Relaxed structures from a DFT study of P on O's site in SiO2 (P3221)

They can include metastable forms and reference structures, such as a clean host or a free molecule. Learned potentials proposed many of the starting structures, and made any amorphous part.

A periodic cell (O95PSi48, charge +1, net moment 2 μB), relaxed in HSE06:
144
Lattice="-12.4556 4.3147 0 -2.4911 -12.9442 0 7.4733 4.3147 10.9336" pbc="T T T"
Si -8.654 -6.38 0.002
Si -3.673 -6.404 0.007
Si -11.184 -2.064 0.017
Si -6.146 -2.054 0.008
Si -1.174 -2.058 0.001
Si -13.696 -6.408 0.119
O -7.162 2.615 0.595
O -4.708 -10.387 0.709
O -12.205 -6.152 0.671
O -7.244 -6.108 0.725
O -2.25 -6.136 0.706
O -9.75 -1.799 0.689
O -4.738 -1.796 0.748
O -12.199 2.497 0.712
O -9.728 -6.883 1.091
O -4.749 -6.832 1.128
O -12.23 -2.581 1.133
O -7.245 -2.486 1.102
O -2.235 -2.511 1.128
O -4.712 1.849 1.091
O -9.64 1.923 1.072
O -2.23 -10.947 1.362
Si -11.145 -6.602 1.806
Si -6.168 -6.564 1.84
Si -1.195 -6.588 1.83
Si -3.652 -2.259 1.843
Si -8.672 -2.242 1.801
Si -11.072 2.049 1.774
Si -6.155 2.115 1.757
Si -3.724 -10.776 1.921
O -11.408 0.576 2.358
O -6.704 0.749 2.416
O -11.647 -7.957 2.522
O -9.133 -3.608 2.517
O -6.64 -7.921 2.565
O -1.726 -7.891 2.607
O -4.115 -3.625 2.566
O -1.707 0.778 2.587
O -10.998 -5.43 2.902
O -6.027 -5.395 2.946
O -1.006 -5.37 2.877
O -8.56 -1.064 2.898
O -6.041 3.238 2.908
O -3.704 -9.61 3.033
O 1.462 -1.168 2.968
O -3.505 -1.112 2.975
Si 0.051 -4.324 3.472
Si -10.077 -4.318 3.614
Si -7.62 0.063 3.553
Si -7.598 -8.627 3.655
Si -2.663 -8.589 3.722
Si -5.105 -4.286 3.651
Si -2.623 0.032 3.673
Si -10.073 4.293 3.653
O -0.762 -3.024 4.01
O -11.036 -3.214 4.299
O -6.034 -3.147 4.309
O 1.426 1.072 4.35
O -8.546 1.158 4.284
O -8.538 -7.525 4.356
O -3.582 1.062 4.436
O -3.54 -7.476 4.488
O -9.153 -4.999 4.747
O 0.842 -4.986 4.704
O -6.674 -0.619 4.669
O -1.722 -9.358 4.777
O -4.22 -4.954 4.833
O -1.627 -0.651 4.783
O -9.135 3.642 4.796
O -4.201 3.595 4.778
Si -0.85 -1.975 5.2
Si 1.267 -6.377 5.411
Si -6.248 -1.98 5.392
Si -8.684 -6.364 5.464
Si 1.28 2.226 5.471
Si -8.606 2.27 5.45
Si -3.694 2.26 5.517
Si -3.745 -6.31 5.566
O 0.465 -1.71 6.051
O -7.163 2.492 6.123
O -7.27 -6.106 6.196
O -9.807 -1.808 6.182
O -4.849 -1.652 6.167
O -2.252 2.534 6.182
O 2.691 2.517 6.187
O -2.339 -5.957 6.295
O 0.141 -6.819 6.473
O -7.305 -2.462 6.5
P -2.212 -3.092 6.595
O 2.85 -2.545 6.624
O 0.216 1.733 6.581
O -7.267 6.125 6.572
O -4.797 -6.757 6.698
O -4.714 1.803 6.679
Si -6.267 -6.615 7.348
Si -1.206 -6.555 7.297
Si -8.708 -2.259 7.266
Si 1.415 -2.241 7.271
Si -6.176 2.031 7.314
Si -1.195 2.036 7.293
Si 3.777 2.075 7.294
Si -4.072 -2.205 7.444
O 0.791 -3.584 7.907
O -1.689 -7.933 7.957
O -9.119 -3.644 7.976
O -6.674 0.653 7.988
O -1.713 0.668 7.984
O 3.322 0.708 8.012
O -4.237 4.912 7.954
O -4.776 -3.468 8.078
O -0.989 -5.418 8.423
O 3.879 -5.426 8.387
O 1.468 -1.102 8.399
O -1.027 3.177 8.42
O 3.921 3.237 8.406
O -3.611 -1.086 8.465
O -6.123 3.169 8.457
O -6.243 -5.552 8.569
Si 2.396 -8.627 9.108
Si -0.053 -4.291 9.098
Si -7.602 -0.052 9.107
Si -2.624 0.017 9.14
Si 2.405 -0.003 9.125
Si -5.159 4.275 9.122
Si -0.088 4.293 9.1
Si -5.369 -4.398 9.259
O 1.486 -7.49 9.802
O -1.008 -3.192 9.786
O -3.571 1.109 9.821
O -6.054 5.419 9.813
O -1.014 5.398 9.814
O 3.941 -3.277 9.859
O 1.463 1.076 9.855
O -4.123 -5.006 10.076
O 0.912 -4.957 10.194
O -6.275 -3.452 10.179
O -6.65 -0.825 10.159
O -1.69 -0.706 10.23
O 3.339 -0.732 10.213
O 0.885 3.617 10.191
O 5.808 3.621 10.234
O -4.223 3.606 10.252
Si 1.354 -6.334 10.916
Si -1.117 6.621 10.855

A periodic cell (O95PSi48, net moment 1 μB), relaxed in HSE06:
144
Lattice="-12.4556 4.3147 0 -2.4911 -12.9442 0 7.4733 4.3147 10.9336" pbc="T T T"
Si -8.647 -6.396 0.001
Si -3.67 -6.398 0.003
Si -11.179 -2.063 0.025
Si -6.155 -2.074 0.032
Si -13.683 -6.407 0.099
O -7.197 2.617 0.623
O -4.705 -10.424 0.708
O -12.198 -6.147 0.67
O -7.244 -6.084 0.733
O -2.254 -6.119 0.714
O -9.747 -1.789 0.702
O -12.214 2.504 0.704
O -4.751 -1.809 0.773
O -9.678 1.888 1.025
O -9.718 -6.86 1.115
O -4.751 -6.833 1.116
O -12.234 -2.548 1.149
O -7.249 -2.525 1.123
O -2.249 -2.499 1.119
O -4.732 1.849 1.079
O -2.218 -10.974 1.338
Si -11.144 -6.586 1.81
Si -6.163 -6.556 1.837
Si -1.199 -6.557 1.847
Si -8.674 -2.247 1.813
Si -11.09 2.053 1.768
Si -6.167 2.115 1.761
Si -3.708 -10.81 1.909
Si -3.651 -2.255 1.865
O -11.46 0.612 2.403
O -6.705 0.751 2.432
O -11.635 -7.937 2.536
O -9.14 -3.613 2.523
O -6.644 -7.915 2.553
O -1.726 -7.875 2.609
O -4.096 -3.625 2.587
O -1.688 0.752 2.58
O -11.021 -5.409 2.907
O -1.03 -5.344 2.898
O -8.556 -1.066 2.902
O 1.479 -1.142 2.929
O -6.036 3.239 2.91
O -3.681 -9.633 3.009
O -5.998 -5.402 2.954
O -3.506 -1.098 2.98
Si -0.012 -4.269 3.529
Si -7.597 -8.617 3.648
Si -10.093 -4.305 3.622
Si -7.614 0.054 3.569
Si -10.076 4.301 3.649
Si -2.668 -8.593 3.707
Si -5.073 -4.302 3.678
Si -2.604 0.03 3.691
O -0.836 -2.998 4.078
O -8.543 -7.513 4.341
O -11.034 -3.184 4.293
O -6.022 -3.179 4.334
O -8.542 1.145 4.302
O 1.423 1.079 4.346
O -3.573 1.104 4.396
O -3.586 -7.506 4.454
O 0.81 -4.969 4.728
O -6.665 -0.642 4.666
O -1.723 -9.352 4.77
O -9.179 -4.996 4.757
O -4.178 -4.987 4.839
O -1.634 -0.618 4.809
O -9.141 3.638 4.787
O -4.201 3.62 4.781
Si -1.005 -2.001 5.346
Si 1.275 -6.352 5.416
Si -6.206 -1.99 5.407
Si -8.695 -6.363 5.461
Si 1.27 2.23 5.467
Si -8.627 2.268 5.458
Si -3.693 2.272 5.502
Si -3.727 -6.356 5.567
O 0.425 -1.714 6.06
O -4.805 -1.649 6.13
O -7.184 2.502 6.132
O -7.285 -6.103 6.194
O -9.778 -1.78 6.156
O -2.261 2.546 6.189
O 2.686 2.516 6.179
O -2.312 -6.137 6.298
O 0.197 -6.848 6.501
O -7.287 -2.459 6.506
O 2.823 -2.533 6.626
O 0.208 1.749 6.582
O -7.277 6.108 6.563
O -4.81 -6.783 6.679
O -4.725 1.811 6.651
P -2.067 -3.201 6.824
Si -6.265 -6.602 7.34
Si -1.164 -6.624 7.323
Si -8.695 -2.246 7.251
Si 1.372 -2.245 7.263
Si -6.179 2.034 7.305
Si -1.205 2.039 7.299
Si 3.768 2.068 7.287
Si -3.927 -2.215 7.36
O 0.829 -3.604 7.946
O -1.607 -8.022 7.985
O -9.138 -3.627 7.955
O -4.758 -3.423 8.031
O -6.673 0.658 7.981
O -1.721 0.68 7.995
O 3.305 0.707 8.007
O -4.245 4.933 7.962
O 3.889 -5.425 8.387
O -3.664 -1.05 8.441
O 1.452 -1.106 8.403
O -1.033 3.178 8.429
O 3.922 3.232 8.393
O -6.219 -5.522 8.539
O -0.921 -5.543 8.495
O -6.112 3.168 8.451
Si 2.392 -8.624 9.092
Si -0.046 -4.328 9.1
Si -7.593 -0.048 9.104
Si -2.647 -0.007 9.124
Si 2.39 -0.011 9.121
Si -5.155 4.276 9.123
Si -0.073 4.278 9.112
Si -5.331 -4.352 9.2
O 1.476 -7.51 9.806
O -0.992 -3.258 9.848
O -6.064 5.404 9.823
O -0.986 5.423 9.779
O 3.955 -3.266 9.854
O -3.558 1.095 9.854
O 1.462 1.075 9.86
O -4.122 -4.991 10.062
O -6.254 -3.433 10.14
O 0.949 -4.959 10.204
O -6.651 -0.805 10.172
O -1.692 -0.748 10.192
O 3.337 -0.728 10.207
O -4.21 3.603 10.243
O 0.848 3.6 10.246
O 5.813 3.616 10.205
Si -1.133 6.629 10.837
Si 1.352 -6.345 10.915
Si 6.29 2.258 10.928

A periodic cell (O95PSi48, charge -1), relaxed in HSE06:
144
Lattice="-12.4556 4.3147 0 -2.4911 -12.9442 0 7.4733 4.3147 10.9336" pbc="T T T"
Si -8.652 -6.399 0.003
Si -11.179 -2.067 0.034
Si -6.156 -2.079 0.036
Si -13.676 -6.412 0.101
O -7.214 2.613 0.637
O -4.717 -10.455 0.706
O -12.201 -6.145 0.691
O -2.266 -6.098 0.721
O -7.253 -6.046 0.732
O -9.758 -1.779 0.731
O -12.222 2.498 0.706
O -4.762 -1.806 0.787
O -9.691 1.861 0.984
O -9.712 -6.836 1.143
O -4.762 -6.818 1.107
O -12.251 -2.544 1.147
O -7.259 -2.535 1.116
O -2.263 -2.496 1.096
O -4.745 1.844 1.061
O -2.222 -10.977 1.332
Si -11.142 -6.578 1.828
Si -6.174 -6.531 1.828
Si -8.674 -2.248 1.822
Si -11.088 2.034 1.757
Si -6.17 2.114 1.76
Si -3.714 -10.833 1.905
Si -1.209 -6.539 1.856
Si -3.649 -2.254 1.87
O -11.452 0.595 2.391
O -6.704 0.756 2.447
O -6.648 -7.897 2.541
O -9.136 -3.618 2.529
O -11.619 -7.931 2.556
O -1.746 -7.858 2.612
O -4.091 -3.632 2.576
O -1.67 0.732 2.592
O -11.031 -5.4 2.926
O -6.013 -5.379 2.942
O -1.03 -5.331 2.904
O 1.512 -1.151 2.901
O -8.538 -1.074 2.915
O -6.026 3.243 2.902
O -3.689 -9.643 2.992
O -3.496 -1.099 2.981
Si -0.02 -4.239 3.538
Si -7.585 -8.614 3.639
Si -10.09 -4.301 3.632
Si -7.601 0.047 3.588
Si -2.682 -8.604 3.7
Si -5.062 -4.303 3.678
Si -2.578 0.005 3.716
Si -10.068 4.286 3.651
O -0.808 -2.95 4.049
O -8.53 -7.515 4.343
O -11.019 -3.172 4.3
O -5.997 -3.176 4.342
O -8.539 1.13 4.325
O 1.423 1.059 4.345
O -3.555 1.104 4.385
O -3.62 -7.548 4.46
O -1.723 -9.372 4.744
O 0.813 -4.96 4.724
O -6.646 -0.645 4.675
O -9.173 -5 4.762
O -4.182 -5.038 4.804
O -1.63 -0.632 4.841
O -9.129 3.627 4.787
O -4.184 3.618 4.764
Si 1.291 -6.331 5.418
Si -6.16 -1.987 5.426
Si -1.04 -2.048 5.416
Si -8.686 -6.367 5.462
Si 1.268 2.218 5.457
Si -8.624 2.261 5.476
Si -3.677 2.269 5.489
Si -3.715 -6.375 5.561
O 0.487 -1.751 5.981
O -9.752 -1.759 6.142
O -4.777 -1.631 6.137
O -7.167 2.503 6.124
O -7.28 -6.108 6.201
O 2.689 2.51 6.161
O -2.249 2.552 6.181
O -2.283 -6.233 6.261
O 0.237 -6.843 6.516
O -7.271 -2.463 6.5
O 0.213 1.75 6.582
O -4.712 1.82 6.641
O -7.276 6.097 6.555
O -4.796 -6.777 6.688
O 2.852 -2.517 6.666
P -2.033 -3.203 6.874
Si -8.676 -2.239 7.24
Si 1.357 -2.246 7.24
Si -6.248 -6.588 7.347
Si -1.142 -6.636 7.316
Si -3.83 -2.225 7.336
Si -6.164 2.035 7.298
Si -1.203 2.036 7.299
Si 3.767 2.062 7.272
O -9.143 -3.618 7.939
O -1.556 -8.044 7.991
O 0.88 -3.608 7.967
O -4.758 -3.376 8.042
O -6.666 0.669 7.985
O -1.728 0.697 8.005
O 3.299 0.706 7.996
O -4.225 4.945 7.973
O 3.911 -5.428 8.385
O 1.422 -1.087 8.375
O -3.746 -0.999 8.426
O -6.094 3.174 8.441
O -1.019 3.189 8.416
O 3.931 3.227 8.374
O -0.919 -5.566 8.497
O -6.206 -5.503 8.537
Si 2.398 -8.627 9.075
Si -0.059 -4.321 9.074
Si -7.577 -0.05 9.106
Si -2.672 -0.029 9.101
Si 2.374 -0.018 9.1
Si -5.141 4.277 9.123
Si -0.052 4.279 9.101
Si -5.308 -4.323 9.184
O 1.471 -7.536 9.805
O -6.06 5.398 9.818
O -0.961 5.436 9.752
O -0.971 -3.314 9.933
O 3.971 -3.279 9.87
O -3.538 1.095 9.872
O 1.471 1.077 9.86
O -4.113 -4.984 10.057
O 0.959 -4.983 10.164
O -6.245 -3.443 10.156
O -6.638 -0.808 10.176
O -1.714 -0.778 10.167
O 3.331 -0.743 10.175
O -4.204 3.601 10.246
O 5.827 3.61 10.18
O 0.842 3.595 10.254
Si -1.134 6.631 10.82
Si 1.343 -6.353 10.896
Si 3.801 -2.082 10.931
Si 6.29 2.257 10.92

A periodic cell (O95PSi48, charge +1, net moment 2 μB), relaxed in DD-r2SCAN (41.7% exact exchange):
144
Lattice="-12.2604 4.2471 0 -2.4521 -12.7414 0 7.3562 4.2471 10.7833" pbc="T T T"
Si -8.5 -6.261 0
Si -3.603 -6.278 0
Si -10.987 -2.004 0.019
Si -6.032 -1.999 0.012
Si -13.472 -6.272 0.11
O -11.973 -6.062 0.62
O -2.162 -6.054 0.645
O -9.538 -1.767 0.64
O -7.004 2.566 0.555
O -4.577 -10.227 0.653
O -7.079 -6.011 0.678
O -4.609 -1.768 0.702
O -11.948 2.451 0.659
O -9.529 -6.778 1.108
O -4.622 -6.733 1.147
O -7.075 -2.464 1.13
O -2.144 -2.478 1.144
O -4.588 1.82 1.115
O -9.432 1.857 1.11
O -11.983 -2.53 1.16
O -2.146 -10.797 1.369
Si -6.043 2.054 1.735
Si -10.959 -6.524 1.775
Si -6.052 -6.49 1.813
Si -1.163 -6.51 1.801
Si -3.572 -2.255 1.817
Si -8.515 -2.235 1.776
Si -10.878 1.981 1.754
Si -3.646 -10.644 1.881
O -11.252 0.519 2.304
O -11.485 -7.876 2.447
O -9.011 -3.601 2.439
O -6.61 0.69 2.351
O -6.555 -7.848 2.482
O -1.717 -7.816 2.531
O -4.066 -3.621 2.487
O -1.7 0.709 2.488
O -10.856 -5.385 2.894
O -5.949 -5.362 2.947
O -1.028 -5.321 2.872
O -8.441 -1.095 2.897
O -5.973 3.142 2.905
O -3.661 -9.519 3.016
O -3.46 -1.152 2.98
O 1.422 -1.194 2.956
Si 0.016 -4.262 3.429
Si -7.518 0.054 3.506
Si -7.499 -8.498 3.601
Si -9.947 -4.253 3.56
Si -5.039 -4.23 3.601
Si -2.591 0.021 3.615
Si -9.933 4.218 3.601
Si -2.646 -8.466 3.664
O -0.771 -2.945 3.921
O -10.884 -3.124 4.199
O -5.953 -3.07 4.213
O -8.43 1.169 4.195
O -8.419 -7.37 4.255
O -3.532 1.079 4.334
O 1.382 1.078 4.26
O -3.522 -7.335 4.373
O -6.583 -0.576 4.643
O -1.715 -9.18 4.748
O -9.033 -4.883 4.714
O 0.789 -4.874 4.684
O -1.583 -0.597 4.732
O -4.148 3.574 4.745
O -4.158 -4.844 4.798
O -8.998 3.617 4.756
Si -0.796 -1.91 5.11
Si 1.268 -6.258 5.339
Si -6.128 -1.937 5.319
Si -8.528 -6.243 5.386
Si -3.614 2.241 5.438
Si 1.275 2.204 5.397
Si -8.447 2.252 5.373
Si -3.667 -6.205 5.482
O 0.531 -1.68 5.928
O -9.588 -1.769 6.045
O -6.995 2.455 5.999
O -7.102 -6.007 6.072
O -4.718 -1.638 6.055
O -2.166 2.493 6.066
O 2.701 2.474 6.062
O -2.24 -5.901 6.156
O 0.215 -6.731 6.443
P -2.101 -3.02 6.541
O -7.134 -2.433 6.453
O 0.263 1.697 6.531
O -7.097 6.024 6.518
O -4.671 -6.658 6.639
O 2.865 -2.506 6.569
O -4.589 1.761 6.613
Si -6.147 -6.533 7.241
Si -1.162 -6.489 7.198
Si -8.553 -2.247 7.162
Si 1.421 -2.228 7.17
Si -6.056 1.973 7.206
Si -1.16 1.975 7.198
Si 3.738 2.013 7.191
Si -3.99 -2.199 7.341
O -1.669 -7.858 7.826
O -9.007 -3.627 7.822
O 0.771 -3.565 7.761
O -6.585 0.6 7.836
O -1.714 0.611 7.838
O -4.183 4.799 7.809
O -4.675 -3.487 7.915
O 3.256 0.645 7.858
O -0.993 -5.367 8.332
O 3.804 -5.386 8.31
O 1.427 -1.126 8.32
O -1.03 3.082 8.347
O 3.839 3.136 8.33
O -3.598 -1.106 8.4
O -6.035 3.077 8.366
O -6.161 -5.503 8.476
Si 2.338 -8.499 8.981
Si -0.066 -4.228 8.969
Si -7.511 -0.039 8.978
Si -2.615 0.014 9.016
Si 2.344 0.001 8.999
Si -5.094 4.206 8.991
Si -0.113 4.224 8.983
Si -5.31 -4.327 9.125
O 1.438 -7.349 9.635
O -1.007 -3.109 9.615
O -5.98 5.364 9.638
O -1.027 5.36 9.632
O 3.837 -3.166 9.657
O -3.538 1.132 9.656
O 1.419 1.113 9.669
O -4.108 -4.886 10.014
O -6.215 -3.318 9.951
O 0.886 -4.848 10.082
O -6.576 -0.728 10.084
O -1.682 -0.66 10.121
O 3.26 -0.664 10.124
O -4.167 3.593 10.143
O 0.839 3.608 10.11
O 5.712 3.6 10.121
Si -1.091 6.532 10.716
Si 1.351 -6.221 10.764
Si 6.225 2.237 10.779

A periodic cell (O95PSi48, net moment 1 μB), relaxed in DD-r2SCAN (41.7% exact exchange):
144
Lattice="-12.2604 4.2471 0 -2.4521 -12.7414 0 7.3562 4.2471 10.7833" pbc="T T T"
Si -8.487 -6.277 0.004
Si -3.594 -6.274 0.001
Si -10.982 -2.013 0.024
Si -6.036 -2.02 0.039
Si -13.453 -6.276 0.096
O -11.959 -6.054 0.62
O -9.534 -1.769 0.647
O -7.026 2.573 0.578
O -4.57 -10.269 0.659
O -7.072 -5.989 0.691
O -2.16 -6.032 0.656
O -4.616 -1.784 0.728
O -11.96 2.456 0.651
O -9.513 -6.754 1.137
O -4.616 -6.732 1.144
O -2.151 -2.468 1.142
O -9.461 1.844 1.057
O -4.601 1.807 1.114
O -11.984 -2.506 1.174
O -7.076 -2.496 1.155
O -2.127 -10.814 1.355
Si -10.889 1.99 1.746
Si -6.052 2.054 1.74
Si -10.952 -6.507 1.783
Si -6.043 -6.48 1.817
Si -1.161 -6.477 1.821
Si -3.566 -2.251 1.843
Si -8.518 -2.241 1.787
Si -3.624 -10.676 1.879
O -11.289 0.557 2.342
O -9.015 -3.606 2.448
O -6.62 0.695 2.365
O -11.468 -7.857 2.461
O -6.554 -7.84 2.48
O -1.716 -7.793 2.537
O -4.041 -3.621 2.516
O -1.671 0.684 2.496
O -10.875 -5.365 2.902
O -1.039 -5.292 2.89
O 1.442 -1.167 2.921
O -8.446 -1.093 2.898
O -5.964 3.145 2.908
O -3.637 -9.537 3
O -5.92 -5.365 2.96
O -3.46 -1.133 2.986
Si -0.031 -4.203 3.481
Si -7.523 0.049 3.519
Si -7.496 -8.488 3.599
Si -9.958 -4.241 3.57
Si -5.006 -4.242 3.633
Si -2.571 0.02 3.639
Si -9.935 4.23 3.597
Si -2.648 -8.466 3.655
O -0.829 -2.913 3.982
O -8.423 -7.359 4.247
O -10.878 -3.095 4.195
O -5.935 -3.095 4.24
O -8.436 1.163 4.208
O -3.564 -7.361 4.349
O -3.521 1.118 4.3
O 1.381 1.093 4.254
O -6.586 -0.594 4.64
O -1.714 -9.17 4.745
O -9.054 -4.882 4.726
O 0.771 -4.856 4.703
O -4.119 -4.876 4.812
O -1.597 -0.568 4.77
O -9.005 3.621 4.752
O -4.147 3.597 4.751
Si 1.275 -6.233 5.343
Si -6.095 -1.939 5.335
Si -0.959 -1.947 5.263
Si -8.538 -6.243 5.386
Si 1.268 2.211 5.394
Si -8.472 2.253 5.381
Si -3.612 2.252 5.427
Si -3.65 -6.25 5.49
O -9.568 -1.742 6.03
O 0.471 -1.697 5.958
O -4.689 -1.615 6.025
O -7.017 2.459 6.006
O -7.115 -6.004 6.073
O -2.174 2.507 6.076
O 2.698 2.474 6.056
O -2.217 -6.079 6.166
O 0.263 -6.757 6.459
O -7.125 -2.429 6.454
O 0.258 1.713 6.532
O -7.106 6.008 6.513
O -4.683 -6.687 6.627
O 2.835 -2.489 6.57
O -4.6 1.769 6.59
P -2.002 -3.165 6.718
Si -1.117 -6.558 7.226
Si -6.148 -6.523 7.238
Si -8.544 -2.235 7.152
Si 1.377 -2.237 7.173
Si -6.062 1.973 7.198
Si -1.166 1.98 7.205
Si 3.729 2.007 7.187
Si -3.857 -2.208 7.254
O -9.022 -3.613 7.807
O 0.831 -3.597 7.817
O -6.586 0.603 7.831
O -4.194 4.815 7.817
O -1.583 -7.947 7.858
O -4.688 -3.429 7.866
O -1.715 0.624 7.85
O 3.238 0.645 7.857
O 3.812 -5.387 8.314
O 1.41 -1.131 8.33
O 3.841 3.131 8.321
O -0.917 -5.494 8.407
O -3.625 -1.088 8.37
O -6.03 3.074 8.361
O -1.029 3.084 8.357
O -6.139 -5.478 8.454
Si 2.336 -8.498 8.968
Si -0.054 -4.27 8.979
Si -7.5 -0.042 8.979
Si -2.627 -0.014 9.001
Si 2.331 -0.009 8.998
Si -5.093 4.202 8.994
Si -0.089 4.206 8.996
Si -5.273 -4.285 9.068
O 1.432 -7.367 9.643
O -0.989 5.377 9.602
O -0.986 -3.176 9.68
O 3.86 -3.164 9.665
O -3.528 1.108 9.682
O 1.419 1.108 9.682
O -5.989 5.347 9.651
O -6.189 -3.317 9.939
O -4.086 -4.873 9.973
O 0.918 -4.855 10.109
O -6.568 -0.725 10.088
O -1.676 -0.698 10.091
O 3.263 -0.666 10.118
O -4.155 3.581 10.133
O 5.717 3.593 10.097
O 0.813 3.588 10.162
Si -1.094 6.545 10.69
Si 1.353 -6.237 10.773
Si 6.217 2.237 10.776

A periodic cell (O95PSi48, charge -1), relaxed in DD-r2SCAN (41.7% exact exchange):
144
Lattice="-12.2604 4.2471 0 -2.4521 -12.7414 0 7.3562 4.2471 10.7833" pbc="T T T"
Si -8.492 -6.281 0.01
Si -10.984 -2.021 0.033
Si -6.04 -2.022 0.04
Si -13.446 -6.276 0.101
O -11.958 -6.05 0.64
O -7.041 2.568 0.587
O -4.578 -10.305 0.66
O -2.174 -6.009 0.666
O -7.079 -5.945 0.688
O -9.543 -1.764 0.671
O -4.626 -1.779 0.737
O -11.966 2.447 0.653
O -9.472 1.813 1.021
O -4.628 -6.719 1.139
O -7.083 -2.506 1.149
O -2.165 -2.466 1.122
O -4.613 1.807 1.102
O -9.505 -6.718 1.176
O -12.001 -2.497 1.179
O -2.127 -10.814 1.357
Si -10.887 1.972 1.737
Si -6.056 2.054 1.739
Si -10.952 -6.492 1.803
Si -6.055 -6.456 1.807
Si -1.173 -6.456 1.833
Si -8.516 -2.244 1.795
Si -3.567 -2.248 1.847
Si -3.626 -10.697 1.88
O -11.284 0.542 2.339
O -6.621 0.702 2.38
O -11.454 -7.845 2.482
O -6.564 -7.822 2.463
O -1.735 -7.773 2.545
O -9.012 -3.611 2.454
O -4.044 -3.623 2.505
O -1.648 0.665 2.515
O -10.892 -5.348 2.925
O -5.938 -5.344 2.949
O -1.043 -5.274 2.9
O 1.476 -1.173 2.894
O -8.429 -1.102 2.909
O -5.961 3.152 2.901
O -3.645 -9.543 2.986
O -3.452 -1.131 2.983
Si -0.043 -4.171 3.494
Si -7.512 0.044 3.539
Si -7.489 -8.484 3.588
Si -9.957 -4.234 3.582
Si -5.002 -4.241 3.632
Si -9.927 4.217 3.601
Si -2.663 -8.473 3.652
Si -2.546 -0.004 3.666
O -0.805 -2.863 3.959
O -8.411 -7.358 4.248
O -10.861 -3.076 4.203
O -5.921 -3.09 4.245
O -8.437 1.148 4.23
O -3.504 1.117 4.291
O 1.38 1.073 4.257
O -3.595 -7.395 4.361
O -1.715 -9.189 4.725
O -9.052 -4.883 4.733
O 0.773 -4.843 4.703
O -6.569 -0.595 4.651
O -4.135 3.595 4.731
O -4.131 -4.92 4.782
O -1.599 -0.583 4.806
O -8.991 3.612 4.752
Si 1.287 -6.209 5.348
Si -0.995 -1.994 5.335
Si -8.53 -6.244 5.389
Si -6.056 -1.937 5.352
Si -8.472 2.246 5.398
Si 1.262 2.198 5.389
Si -3.599 2.251 5.413
Si -3.64 -6.261 5.489
O 0.527 -1.731 5.882
O -9.551 -1.718 6.027
O -4.663 -1.604 6.026
O -7.005 2.456 6
O 2.696 2.467 6.046
O -2.194 -6.163 6.136
O -7.113 -6.005 6.083
O -2.165 2.518 6.067
O -7.116 -2.432 6.447
O 0.294 -6.755 6.468
O 0.256 1.712 6.534
O -7.107 5.997 6.504
O -4.672 -6.676 6.639
O 2.855 -2.472 6.607
O -4.589 1.78 6.58
P -1.957 -3.155 6.787
Si -8.529 -2.227 7.145
Si -1.099 -6.569 7.221
Si -6.134 -6.509 7.247
Si -3.766 -2.223 7.229
Si 1.358 -2.238 7.151
Si -6.05 1.972 7.191
Si -1.171 1.98 7.205
Si 3.727 1.999 7.176
O -9.027 -3.604 7.794
O 0.883 -3.603 7.842
O -6.578 0.61 7.835
O 3.235 0.641 7.848
O -4.179 4.826 7.825
O -1.539 -7.969 7.862
O -4.691 -3.395 7.867
O -1.737 0.645 7.858
O 3.834 -5.391 8.318
O 1.378 -1.111 8.302
O -1.022 3.096 8.346
O 3.85 3.123 8.306
O -0.909 -5.52 8.411
O -3.714 -1.046 8.352
O -6.016 3.078 8.351
O -6.132 -5.462 8.458
Si 2.341 -8.503 8.955
Si -0.065 -4.267 8.956
Si -7.484 -0.042 8.983
Si -2.659 -0.041 8.977
Si 2.313 -0.015 8.979
Si -5.08 4.2 8.993
Si -0.073 4.209 8.986
Si -5.255 -4.258 9.054
O 1.426 -7.4 9.649
O -5.985 5.337 9.649
O -0.968 5.393 9.572
O 3.875 -3.169 9.676
O -3.519 1.097 9.705
O 1.424 1.117 9.675
O -0.967 -3.244 9.783
O -4.084 -4.864 9.975
O -6.183 -3.32 9.952
O 0.937 -4.882 10.068
O -6.56 -0.721 10.099
O -1.698 -0.736 10.058
O 3.248 -0.676 10.095
O -4.148 3.575 10.132
O 5.733 3.585 10.074
O 0.801 3.588 10.173
Si -1.097 6.546 10.674
Si 1.347 -6.248 10.758
Si 3.756 -2.023 10.782
Si 6.218 2.232 10.769
